Relaxed structures from a DFT study of these cases:
- a 2-atom Cu cluster on α-cristobalite SiO2(101) with 2.4 OSiMe3 and 2.4 OH per nm²
- a single Cu adatom on α-cristobalite SiO2(101) with 2.4 OSiMe3 and 2.4 OH per nm²
- a 3-atom Cu cluster on α-cristobalite SiO2(101) with 2.4 OSiMe3 and 2.4 OH per nm²
- a 4-atom Cu cluster on α-cristobalite SiO2(101) with 2.4 OSiMe3 and 2.4 OH per nm²
- a 5-atom Cu cluster on α-cristobalite SiO2(101) with 2.4 OSiMe3 and 2.4 OH per nm²
- a 6-atom Cu cluster on α-cristobalite SiO2(101) with 2.4 OSiMe3 and 2.4 OH per nm²

They can include metastable forms and reference structures, such as a clean host or a free molecule. Learned potentials proposed many of the starting structures, and made any amorphous part.

A slab (C12Cu5H48O64Si36, net moment 1 μB), relaxed in PBEsol with the first 40 atoms held:
165
Lattice="12.8567 0 0 -2.0524 12.6918 0 0 0 30.6" pbc="T T F"
H 7.08 2.814 2
H 3.353 5.987 2
H -0.375 9.16 2
H 8.755 12.333 2
H 1.73 0.184 2.474
H 10.859 3.357 2.474
H 7.132 6.53 2.474
H 3.405 9.703 2.474
O 5.86 1.102 3.332
O 2.133 4.275 3.332
O 11.262 7.448 3.332
O 7.535 10.621 3.332
Si 6.589 2.542 3.355
Si 2.862 5.715 3.355
Si -0.866 8.888 3.355
Si 8.264 12.061 3.355
Si 2.254 0.294 3.843
O 9.266 0.518 3.774
Si 11.383 3.467 3.843
O 5.539 3.691 3.774
Si 7.656 6.64 3.843
O 1.812 6.864 3.774
Si 3.929 9.813 3.843
O 10.942 10.037 3.774
O 0 2.816 3.898
O 9.129 5.989 3.898
O 5.402 9.162 3.898
O 1.675 12.335 3.898
Si 5.232 0.017 4.345
O 2.383 1.84 4.29
Si 1.505 3.19 4.345
O 11.512 5.013 4.29
Si 10.634 6.363 4.345
O 7.785 8.186 4.29
Si 6.907 9.536 4.345
O 4.058 11.358 4.29
O 7.806 2.577 4.414
O 4.078 5.75 4.414
O 0.351 8.923 4.414
O 9.48 12.096 4.414
Si 9.106 1.721 4.847
O 10.416 2.672 4.883
Si 5.38 4.891 4.857
O 6.688 5.847 4.882
Si 1.65 8.067 4.852
O 2.963 9.016 4.882
Si 10.78 11.233 4.867
O -0.768 12.192 4.881
O 5.286 0.634 5.847
O 10.673 6.986 5.848
O 1.521 3.798 5.863
O 6.931 10.149 5.857
O 8.877 1.118 6.328
O 1.422 7.489 6.346
O 5.186 4.294 6.352
O 10.589 10.642 6.366
O 2.192 11.358 7.246
Si 4.888 0.151 7.342
O 0.537 1.862 7.332
O 9.685 5.038 7.288
O 5.959 8.182 7.296
Si 1.163 3.355 7.385
Si 10.304 6.536 7.363
Si 6.559 9.687 7.369
O 11.13 0.563 7.623
O 3.672 6.944 7.621
O 7.415 3.78 7.725
Si 9.627 1.14 7.762
Si 5.889 4.309 7.815
Si 2.167 7.516 7.785
O -0.074 10.099 7.768
Si -1.591 10.662 7.847
O 3.759 1.142 7.953
O 9.187 7.527 7.992
O 5.434 10.665 8.02
O 0.067 4.345 8.064
O 6.179 0.216 8.317
Si 12.567 0.869 8.319
O 2.486 3.412 8.323
Si 8.905 4.047 8.312
O 11.619 6.605 8.306
Si 5.121 7.215 8.297
O 7.853 9.765 8.333
Si 1.42 10.41 8.324
O 9.715 2.642 8.375
O 2.233 9.009 8.427
O 5.905 5.804 8.457
O -1.527 12.169 8.456
O 8.794 0.195 8.769
O 5.069 3.318 8.797
O 1.364 6.556 8.802
Si 3.686 2.473 8.877
Si -0.023 5.725 8.925
Si 9.049 8.848 8.936
O 10.415 9.721 8.852
Si 5.367 12.036 8.897
O 12.421 1.473 9.825
O 8.92 4.6 9.839
O 5.004 7.831 9.799
O 1.436 11.06 9.817
H 11.999 2.345 9.903
H 4.644 8.731 9.879
H 1.081 11.961 9.912
H 8.382 5.377 10.071
O 3.426 1.995 10.404
O 8.748 8.414 10.45
O -0.254 5.412 10.492
O 5.171 11.704 10.465
H 7.798 2.171 10.698
H 0.1 8.517 10.656
H 11.219 8.229 10.929
H 6.066 1.835 10.95
H 3.696 5.101 10.972
C 7.066 1.737 11.398
H 6.886 6.044 11.411
C -0.639 8.132 11.378
H 9.947 0.258 11.467
H 0.872 3.612 11.489
H 5.165 4.213 11.457
H 6.405 9.958 11.519
C 4.118 4.421 11.729
Si 3.194 2.813 11.846
Si 5.452 12.666 11.818
Si -0.199 6.391 11.864
H 2.256 6.819 11.875
Si 8.086 8.149 11.96
H 0.912 1.925 12.053
H 8.512 5.645 12.089
C 7.664 6.342 12.137
H 5.64 8.445 12.057
C 1.373 2.918 12.181
C 6.506 9.105 12.206
H 7.1 2.363 12.317
H -0.599 8.796 12.257
C 7.253 12.624 12.302
C 1.513 6.453 12.6
H 7.589 11.63 12.631
H 4.13 4.953 12.701
H 10.461 5.558 12.692
H 3.327 11.884 12.833
H 1.856 5.484 12.991
H 9.47 0.635 13.138
C 11.492 5.592 13.076
H 7.199 6.209 13.142
H 9.585 9.744 13.137
H 5.062 1.741 13.164
C 3.949 1.815 13.249
H 1.183 3.259 13.211
H 10.249 8.091 13.217
C 9.322 8.679 13.248
H 6.472 9.489 13.24
C 4.375 11.958 13.163
H 3.585 0.78 13.346
H 11.81 4.555 13.27
H 1.495 7.165 13.442
H 4.713 10.946 13.434
H 11.482 6.126 14.04
H 4.41 12.585 14.071
H 3.613 2.321 14.207
H 8.867 8.542 14.244
Cu 5.248 3.138 14.554
Cu 7.561 2.866 14.747
Cu 6.643 4.911 15.156
Cu 4.344 5.218 15.29
Cu 5.809 7.01 15.512

A slab (C12Cu5H48O64Si36, net moment 1 μB), relaxed in rev-vdW-DF2 with the first 40 atoms held:
165
Lattice="12.8567 0 0 -2.0524 12.6918 0 0 0 30.6" pbc="T T F"
H 7.08 2.814 2
H 3.353 5.987 2
H -0.375 9.16 2
H 8.755 12.333 2
H 1.73 0.184 2.474
H 10.859 3.357 2.474
H 7.132 6.53 2.474
H 3.405 9.703 2.474
O 5.86 1.102 3.332
O 2.133 4.275 3.332
O 11.262 7.448 3.332
O 7.535 10.621 3.332
Si 6.589 2.542 3.355
Si 2.862 5.715 3.355
Si -0.866 8.888 3.355
Si 8.264 12.061 3.355
Si 2.254 0.294 3.843
O 9.266 0.518 3.774
Si 11.383 3.467 3.843
O 5.539 3.691 3.774
Si 7.656 6.64 3.843
O 1.812 6.864 3.774
Si 3.929 9.813 3.843
O 10.942 10.037 3.774
O 0 2.816 3.898
O 9.129 5.989 3.898
O 5.402 9.162 3.898
O 1.675 12.335 3.898
Si 5.232 0.017 4.345
O 2.383 1.84 4.29
Si 1.505 3.19 4.345
O 11.512 5.013 4.29
Si 10.634 6.363 4.345
O 7.785 8.186 4.29
Si 6.907 9.536 4.345
O 4.058 11.358 4.29
O 7.806 2.577 4.414
O 4.078 5.75 4.414
O 0.351 8.923 4.414
O 9.48 12.096 4.414
Si 9.104 1.719 4.85
O 10.418 2.672 4.893
Si 5.379 4.889 4.864
O 6.689 5.848 4.892
Si 1.648 8.064 4.86
O 2.965 9.015 4.892
Si 10.779 11.23 4.874
O -0.766 12.192 4.892
O 5.274 0.643 5.846
O 10.677 7.006 5.844
O 1.53 3.81 5.861
O 6.92 10.161 5.857
O 8.866 1.101 6.327
O 5.187 4.274 6.355
O 1.413 7.469 6.35
O 10.587 10.621 6.371
O 9.642 5.052 7.242
Si 4.851 0.175 7.341
O 0.515 1.865 7.311
O 5.902 8.204 7.288
O 2.158 11.374 7.262
Si 1.134 3.366 7.376
Si 10.265 6.553 7.351
Si 6.51 9.71 7.366
O 11.125 0.52 7.62
O 3.65 6.883 7.649
Si 9.628 1.126 7.756
O 7.41 3.731 7.757
Si 5.89 4.294 7.822
Si 2.153 7.492 7.796
O -0.084 10.053 7.803
O 3.711 1.175 7.925
Si -1.598 10.643 7.859
O 0.016 4.363 8.014
O 9.135 7.551 7.958
O 5.381 10.701 8.002
O 6.138 0.262 8.326
Si 12.566 0.856 8.305
O 9.753 2.642 8.343
Si 8.918 4.038 8.292
O 11.557 6.613 8.334
Si 5.11 7.198 8.297
Si 1.418 10.392 8.338
O 2.433 3.437 8.354
O 5.942 5.806 8.434
O 2.257 8.998 8.414
O 7.794 9.788 8.352
O -1.506 12.164 8.444
O 8.769 0.211 8.773
O 5.035 3.334 8.809
O 1.314 6.565 8.821
Si 3.647 2.489 8.881
Si -0.072 5.718 8.92
Si 8.997 8.859 8.93
O 10.372 9.73 8.865
Si 5.326 12.068 8.895
O 12.412 1.467 9.812
O 8.977 4.618 9.815
O 5.002 7.803 9.809
O 1.446 11.025 9.845
H 11.948 2.318 9.898
H 4.55 8.658 9.918
H 8.419 5.38 10.046
H 1.067 11.911 9.976
O 3.398 1.996 10.409
O 8.69 8.392 10.438
O -0.292 5.351 10.479
O 5.129 11.755 10.469
H 7.807 2.204 10.576
H -0.037 8.433 10.71
H 3.377 5.134 10.81
H 6.084 1.922 10.915
H 11.077 8.136 10.905
H 6.745 6.062 11.133
H 9.956 0.312 11.338
C 7.099 1.823 11.327
H 4.946 4.433 11.291
H 6.266 9.896 11.336
C -0.805 8.041 11.396
H 0.731 3.429 11.508
C 3.892 4.548 11.59
Si 7.522 0.058 11.791
Si 3.134 2.856 11.829
Si -0.373 6.29 11.88
Si 7.938 8.109 11.909
C 7.4 6.318 11.984
H 0.941 1.778 12.132
H 8.221 5.591 12.059
H 2.061 6.801 12.093
C 9.35 0.003 12.204
H 7.186 2.487 12.208
C 1.31 2.812 12.208
H 5.523 8.549 12.226
C 6.422 9.178 12.151
H -0.806 8.695 12.281
H 3.877 5.135 12.524
H 10.266 5.319 12.469
H 7.642 11.703 12.525
C 1.278 6.403 12.757
H 6.785 6.192 12.897
H 3.369 11.989 12.861
H 9.56 0.713 13.023
C 11.246 5.397 12.962
H 5.116 2.042 13.148
H 11.604 4.372 13.146
H 6.517 9.744 13.09
H 1.116 3.171 13.231
H 1.625 5.449 13.175
H 9.492 9.558 13.203
C 4.414 12.095 13.188
C 4.013 1.997 13.256
H 10.028 7.861 13.287
C 9.148 8.514 13.278
H 3.752 0.935 13.383
H 4.761 11.105 13.514
H 1.162 7.112 13.595
H 11.108 5.885 13.939
H 6.491 0.077 14.059
H 3.677 2.509 14.189
H 8.63 8.395 14.245
Cu 5.454 3.496 14.629
Cu 7.803 3.316 14.831
Cu 4.426 5.599 15.21
Cu 6.773 5.335 15.294
Cu 5.841 7.425 15.682

A slab (C12Cu5H48O64Si36, net moment 1 μB), relaxed in PBEsol with the first 40 atoms held:
165
Lattice="12.8567 0 0 -2.0524 12.6918 0 0 0 30.6" pbc="T T F"
H 7.08 2.814 2
H 3.353 5.987 2
H -0.375 9.16 2
H 8.755 12.333 2
H 1.73 0.184 2.474
H 10.859 3.357 2.474
H 7.132 6.53 2.474
H 3.405 9.703 2.474
O 5.86 1.102 3.332
O 2.133 4.275 3.332
O 11.262 7.448 3.332
O 7.535 10.621 3.332
Si 6.589 2.542 3.355
Si 2.862 5.715 3.355
Si -0.866 8.888 3.355
Si 8.264 12.061 3.355
Si 2.254 0.294 3.843
O 9.266 0.518 3.774
Si 11.383 3.467 3.843
O 5.539 3.691 3.774
Si 7.656 6.64 3.843
O 1.812 6.864 3.774
Si 3.929 9.813 3.843
O 10.942 10.037 3.774
O 0 2.816 3.898
O 9.129 5.989 3.898
O 5.402 9.162 3.898
O 1.675 12.335 3.898
Si 5.232 0.017 4.345
O 2.383 1.84 4.29
Si 1.505 3.19 4.345
O 11.512 5.013 4.29
Si 10.634 6.363 4.345
O 7.785 8.186 4.29
Si 6.907 9.536 4.345
O 4.058 11.358 4.29
O 7.806 2.577 4.414
O 4.078 5.75 4.414
O 0.351 8.923 4.414
O 9.48 12.096 4.414
Si 1.65 8.07 4.845
Si 9.106 1.715 4.851
O 10.41 2.677 4.885
Si 5.382 4.891 4.863
O 6.688 5.849 4.882
O 2.964 9.017 4.882
Si 10.78 11.234 4.859
O -0.77 12.194 4.881
O 5.289 0.658 5.839
O 6.978 10.167 5.842
O 1.483 3.801 5.866
O 10.66 6.966 5.853
O 8.894 1.076 6.324
O 1.407 7.502 6.337
O 10.586 10.609 6.341
O 5.219 4.309 6.371
O 2.027 11.501 7.222
Si 4.795 0.26 7.331
O 5.886 8.293 7.296
Si 6.515 9.785 7.345
O 0.313 2.023 7.391
Si 1.04 3.466 7.402
Si 10.241 6.671 7.389
O 9.545 5.205 7.463
O 3.639 6.971 7.626
O 11.057 0.496 7.792
Si 9.58 1.149 7.791
Si 2.155 7.601 7.769
O -0.113 10.06 7.815
Si -1.593 10.729 7.814
O 5.377 10.832 7.839
O 3.712 1.337 7.867
O 7.354 3.807 7.915
Si 5.842 4.395 7.87
O 9.159 7.768 7.881
O 0.007 4.562 8.017
O -1.415 12.277 8.249
O 9.73 2.698 8.253
Si 5.08 7.302 8.295
O 2.287 9.125 8.326
Si 1.38 10.473 8.304
O 6.032 0.276 8.378
Si 12.531 0.893 8.371
O 2.342 3.503 8.372
Si 8.881 4.061 8.383
O 5.908 5.916 8.435
O 11.531 6.769 8.358
O 7.735 9.892 8.402
O 8.635 0.341 8.828
O 1.304 6.737 8.826
Si 3.583 2.596 8.882
O 4.933 3.499 8.863
Si -0.081 5.898 8.94
Si 9.004 9.013 8.916
O 10.329 9.948 8.88
Si 5.259 12.091 8.857
O 4.932 7.914 9.796
O 1.434 11.098 9.809
O 12.537 1.318 9.924
H 4.595 8.823 9.882
H 0.988 11.952 9.946
O 9.014 4.393 9.998
H 11.769 1.725 10.428
O 3.341 2.048 10.383
H 8.595 5.175 10.406
O 8.766 8.477 10.407
O 5.069 11.532 10.363
O -0.287 5.643 10.527
H 0.251 8.795 10.454
H 11.414 8.504 10.915
H 5.691 1.487 11.093
H 7.434 1.9 11.166
H 2.514 6.857 11.238
C -0.402 8.436 11.265
Cu 10.124 3.235 11.36
H 1.067 4.016 11.429
H 0.734 2.244 11.546
C 6.617 1.354 11.672
H 4.111 4.793 11.678
H 6.335 9.732 11.651
H 7.431 12.631 11.691
H 7.542 5.93 11.805
Si 0.081 6.716 11.786
Si 3.054 2.559 11.949
H 5.849 8.051 11.922
Si 5.042 12.264 11.869
C 1.266 3.113 12.022
Si 8.309 8.274 11.993
H 9.337 5.97 12.059
C 1.911 6.696 12.146
H -0.278 9.139 12.106
C 6.552 8.832 12.244
H 5.27 3.599 12.31
C 8.374 6.438 12.331
C 4.226 3.943 12.368
H 2.905 11.174 12.446
Cu 12.087 2.633 12.617
H 2.236 5.759 12.621
C 6.788 12.301 12.566
Cu 10.274 1.251 12.685
H 6.492 1.821 12.663
H 2.546 0.28 12.766
H 2.136 7.517 12.848
H 9.492 10.302 12.808
C 3.897 11.248 12.92
H 4.292 10.227 13.039
H 7.187 11.356 12.955
H 4.258 0.691 13.073
C 3.233 1.088 13.067
H 1.018 3.265 13.107
H 10.487 8.853 13.073
C 9.457 9.238 13.098
C -0.832 6.171 13.314
H 10.958 6.442 13.303
H 6.369 9.057 13.307
H 8.817 0.347 13.421
H 4.046 4.312 13.391
H 8.227 6.213 13.402
H -0.786 5.071 13.458
Cu 10.14 3.34 13.777
H 3.774 11.684 13.924
H 2.969 1.369 14.1
H 9.103 9.188 14.141
H -0.375 6.644 14.2
Cu 11.498 1.646 14.709

A slab (C12Cu5H48O64Si36, net moment 1 μB), relaxed in rev-vdW-DF2 with the first 40 atoms held:
165
Lattice="12.8567 0 0 -2.0524 12.6918 0 0 0 30.6" pbc="T T F"
H 7.08 2.814 2
H 3.353 5.987 2
H -0.375 9.16 2
H 8.755 12.333 2
H 1.73 0.184 2.474
H 10.859 3.357 2.474
H 7.132 6.53 2.474
H 3.405 9.703 2.474
O 5.86 1.102 3.332
O 2.133 4.275 3.332
O 11.262 7.448 3.332
O 7.535 10.621 3.332
Si 6.589 2.542 3.355
Si 2.862 5.715 3.355
Si -0.866 8.888 3.355
Si 8.264 12.061 3.355
Si 2.254 0.294 3.843
O 9.266 0.518 3.774
Si 11.383 3.467 3.843
O 5.539 3.691 3.774
Si 7.656 6.64 3.843
O 1.812 6.864 3.774
Si 3.929 9.813 3.843
O 10.942 10.037 3.774
O 0 2.816 3.898
O 9.129 5.989 3.898
O 5.402 9.162 3.898
O 1.675 12.335 3.898
Si 5.232 0.017 4.345
O 2.383 1.84 4.29
Si 1.505 3.19 4.345
O 11.512 5.013 4.29
Si 10.634 6.363 4.345
O 7.785 8.186 4.29
Si 6.907 9.536 4.345
O 4.058 11.358 4.29
O 7.806 2.577 4.414
O 4.078 5.75 4.414
O 0.351 8.923 4.414
O 9.48 12.096 4.414
Si 9.105 1.712 4.86
O 10.412 2.677 4.895
Si 5.38 4.889 4.868
O 6.691 5.847 4.893
Si 1.649 8.068 4.85
O 2.966 9.016 4.892
Si 10.778 11.23 4.868
O -0.768 12.191 4.891
O 5.28 0.658 5.843
O 6.982 10.173 5.842
O 1.482 3.821 5.864
O 10.668 6.983 5.85
O 8.894 1.064 6.333
O 1.392 7.486 6.337
O 10.572 10.595 6.35
O 5.197 4.291 6.37
O 2.017 11.47 7.216
Si 4.768 0.244 7.327
O 0.333 1.977 7.32
O 5.865 8.27 7.258
Si 6.485 9.771 7.332
Si 1.02 3.447 7.389
O 9.52 5.176 7.389
Si 10.212 6.652 7.371
O 3.625 6.926 7.634
O 11.055 0.477 7.829
Si 9.571 1.128 7.81
Si 2.139 7.561 7.773
O -0.131 10.022 7.834
Si -1.614 10.695 7.832
O 5.331 10.815 7.804
O 3.667 1.313 7.856
O 7.341 3.759 7.894
Si 5.832 4.363 7.868
O 9.114 7.74 7.864
O -0.048 4.507 8.023
O 9.72 2.679 8.28
Si 5.078 7.275 8.279
O 2.274 9.087 8.345
Si 1.371 10.444 8.308
O -1.425 12.244 8.281
O 6.003 0.273 8.383
Si 12.548 0.888 8.354
O 2.31 3.492 8.384
Si 8.869 4.051 8.352
O 5.918 5.891 8.429
O 11.482 6.73 8.377
O 7.69 9.873 8.415
O 8.616 0.304 8.83
O 1.272 6.684 8.809
Si 5.226 12.065 8.842
Si 3.555 2.574 8.878
O 4.914 3.471 8.861
Si -0.121 5.854 8.944
Si 8.957 8.978 8.917
O 10.292 9.909 8.889
O 4.942 7.909 9.775
O 1.428 11.091 9.811
O 12.607 1.438 9.871
H 4.551 8.795 9.867
H 0.969 11.938 9.949
O 8.995 4.464 9.954
H 8.601 5.29 10.287
H 0.083 8.754 10.308
O 5.028 11.479 10.341
H 11.813 1.725 10.403
O 3.325 2.018 10.384
O 8.7 8.399 10.394
O -0.305 5.626 10.542
H 11.311 8.458 10.934
H 5.709 1.49 11.002
H 7.463 1.826 11.039
H 2.519 6.869 11.128
C -0.48 8.434 11.194
H 1.038 3.941 11.316
Cu 10.071 3.251 11.407
H 4.114 4.887 11.424
C 6.631 1.342 11.58
H 6.196 9.621 11.651
H 0.802 2.213 11.8
Si 0.088 6.749 11.76
Si 4.974 12.231 11.839
H 7.414 12.377 11.752
Si 3.119 2.653 11.923
C 1.32 3.177 12.049
H 5.341 3.754 12.032
H 7.571 5.89 12.01
H 5.814 7.928 12.002
Si 8.266 8.275 12.005
H -0.299 9.187 11.978
H 9.358 6 12.146
C 1.937 6.803 12.058
C 4.3 4.085 12.155
C 6.482 8.759 12.267
H 2.76 11.261 12.361
H 6.54 1.86 12.547
C 8.408 6.462 12.451
Cu 10.313 1.184 12.633
H 2.288 5.934 12.629
H 9.457 10.382 12.618
C 6.698 12.202 12.601
Cu 12.073 2.65 12.67
H 2.164 7.702 12.658
H 2.758 0.404 12.89
C 3.744 11.265 12.854
C 9.396 9.361 13.027
H 4.076 10.22 12.952
H 1.131 3.518 13.089
H 10.418 8.963 13.084
H 6.999 11.281 13.11
C 3.36 1.285 13.164
H 4.198 4.518 13.163
H 4.406 0.971 13.261
H 11.026 6.271 13.319
H 6.317 9.012 13.327
H 8.773 0.329 13.369
C -0.735 6.249 13.36
H 8.33 6.315 13.541
H -0.446 5.237 13.685
Cu 10.079 3.239 13.862
H 3.628 11.68 13.866
H -0.414 6.952 14.148
H 9.011 9.438 14.056
H 3.012 1.619 14.154
Cu 11.516 1.517 14.732

A slab (C12Cu6H48O64Si36), relaxed in r2SCAN+rVV10 with the first 40 atoms held:
166
Lattice="12.8567 0 0 -2.0524 12.6918 0 0 0 30.6" pbc="T T F"
H 7.08 2.814 2
H 3.353 5.987 2
H -0.375 9.16 2
H 8.755 12.333 2
H 1.73 0.184 2.474
H 10.859 3.357 2.474
H 7.132 6.53 2.474
H 3.405 9.703 2.474
O 5.86 1.102 3.332
O 2.133 4.275 3.332
O 11.262 7.448 3.332
O 7.535 10.621 3.332
Si 6.589 2.542 3.355
Si 2.862 5.715 3.355
Si -0.866 8.888 3.355
Si 8.264 12.061 3.355
Si 2.254 0.294 3.843
O 9.266 0.518 3.774
Si 11.383 3.467 3.843
O 5.539 3.691 3.774
Si 7.656 6.64 3.843
O 1.812 6.864 3.774
Si 3.929 9.813 3.843
O 10.942 10.037 3.774
O 0 2.816 3.898
O 9.129 5.989 3.898
O 5.402 9.162 3.898
O 1.675 12.335 3.898
Si 5.232 0.017 4.345
O 2.383 1.84 4.29
Si 1.505 3.19 4.345
O 11.512 5.013 4.29
Si 10.634 6.363 4.345
O 7.785 8.186 4.29
Si 6.907 9.536 4.345
O 4.058 11.358 4.29
O 7.806 2.577 4.414
O 4.078 5.75 4.414
O 0.351 8.923 4.414
O 9.48 12.096 4.414
Si 9.103 1.725 4.834
Si 1.649 8.065 4.844
O 10.413 2.669 4.867
Si 5.376 4.891 4.852
O 6.682 5.844 4.867
O 2.953 9.021 4.869
Si 10.775 11.236 4.851
O -0.771 12.185 4.869
O 5.284 0.646 5.833
O 1.555 3.805 5.842
O 10.714 6.996 5.824
O 6.905 10.124 5.866
O 8.867 1.148 6.315
O 5.172 4.3 6.341
O 1.442 7.471 6.329
O 10.546 10.654 6.34
O 9.5 5.116 7.181
Si 4.821 0.247 7.323
O 0.464 1.906 7.272
Si 1.094 3.393 7.333
Si 10.194 6.573 7.288
O 2.083 11.468 7.25
O 5.777 8.285 7.351
Si 6.462 9.748 7.383
O 11.067 0.614 7.66
Si 9.581 1.229 7.756
O 3.706 1.289 7.849
O 7.32 3.756 7.799
Si 5.823 4.362 7.823
O 3.57 6.924 7.829
Si 2.08 7.528 7.81
O 9.097 7.65 7.762
O -0.158 10.127 7.76
Si -1.671 10.697 7.823
O -0.031 4.428 7.859
O 5.403 10.825 7.968
Si 1.341 10.443 8.247
O 6.065 0.289 8.343
Si 12.528 0.917 8.281
O 9.687 2.747 8.316
Si 8.826 4.116 8.266
O 11.422 6.585 8.333
O 2.335 3.46 8.365
O 5.911 5.881 8.372
Si 5.055 7.26 8.381
O 2.15 9.059 8.351
O 7.732 9.778 8.387
O -1.581 12.209 8.399
O 8.696 0.353 8.763
O 4.92 3.462 8.812
Si -0.166 5.714 8.831
O 1.16 6.64 8.784
Si 8.978 8.853 8.838
O 10.313 9.774 8.815
Si 3.584 2.553 8.857
Si 5.3 12.155 8.885
O 12.445 1.532 9.778
O 8.892 4.759 9.757
O 1.352 11.073 9.775
H 12.074 2.411 9.905
H 8.467 5.611 9.908
O 5.088 7.866 9.87
H 1.012 11.965 9.929
O 3.341 1.977 10.34
O -0.369 5.22 10.348
O 8.789 8.177 10.281
H 4.332 8.135 10.423
O 5.146 11.881 10.462
H 7.482 2.369 10.573
H -0.053 8.218 10.57
H 11.058 8.028 10.798
H 5.844 1.837 10.949
H 9.954 0.471 11.132
H 3.578 4.933 11.187
C 6.862 1.886 11.334
C -0.829 7.885 11.269
H 6.065 9.587 11.309
Cu 2.056 9.966 11.346
H 7.531 10.572 11.342
H 6.469 6.455 11.383
H 0.781 3.4 11.496
Si 7.556 0.206 11.734
H 5.036 4.113 11.731
Si -0.473 6.128 11.746
H 1.936 6.49 11.817
Si 8.116 8.264 11.804
C 7.012 9.738 11.822
Si 3.099 2.594 11.878
C 3.972 4.241 11.938
H 0.813 1.723 12.039
C 9.38 0.437 12.06
H 7.942 5.796 12.143
C 7.251 6.644 12.122
H -0.758 8.541 12.139
H 6.872 2.538 12.212
C 1.27 2.704 12.179
H 10.167 5.207 12.279
H 9.515 1.403 12.556
C 1.191 6.191 12.591
Cu 2.535 8.077 12.678
H 7.762 12.363 12.702
C 11.129 5.25 12.794
H 3.506 0.365 12.882
H 3.877 4.731 12.911
H 9.975 9.465 12.926
H 6.808 10.021 12.857
H 11.462 4.22 12.953
H 1.552 5.271 13.043
H 3.596 11.951 12.975
C 3.804 1.394 13.108
H 6.765 6.675 13.108
C 9.408 8.55 13.112
Cu 3.68 10.004 13.067
H 4.891 1.432 13.155
H 1.068 3.024 13.205
H 10.114 7.731 13.229
C 4.673 12.086 13.2
H 1.102 6.943 13.407
H 5.192 11.121 13.396
Cu 4.67 7.926 13.65
Cu 1.366 9.936 13.695
H 10.986 5.709 13.774
H 3.422 1.624 14.107
H 8.887 8.675 14.067
H 4.728 12.646 14.135
Cu 2.926 8.785 15.002
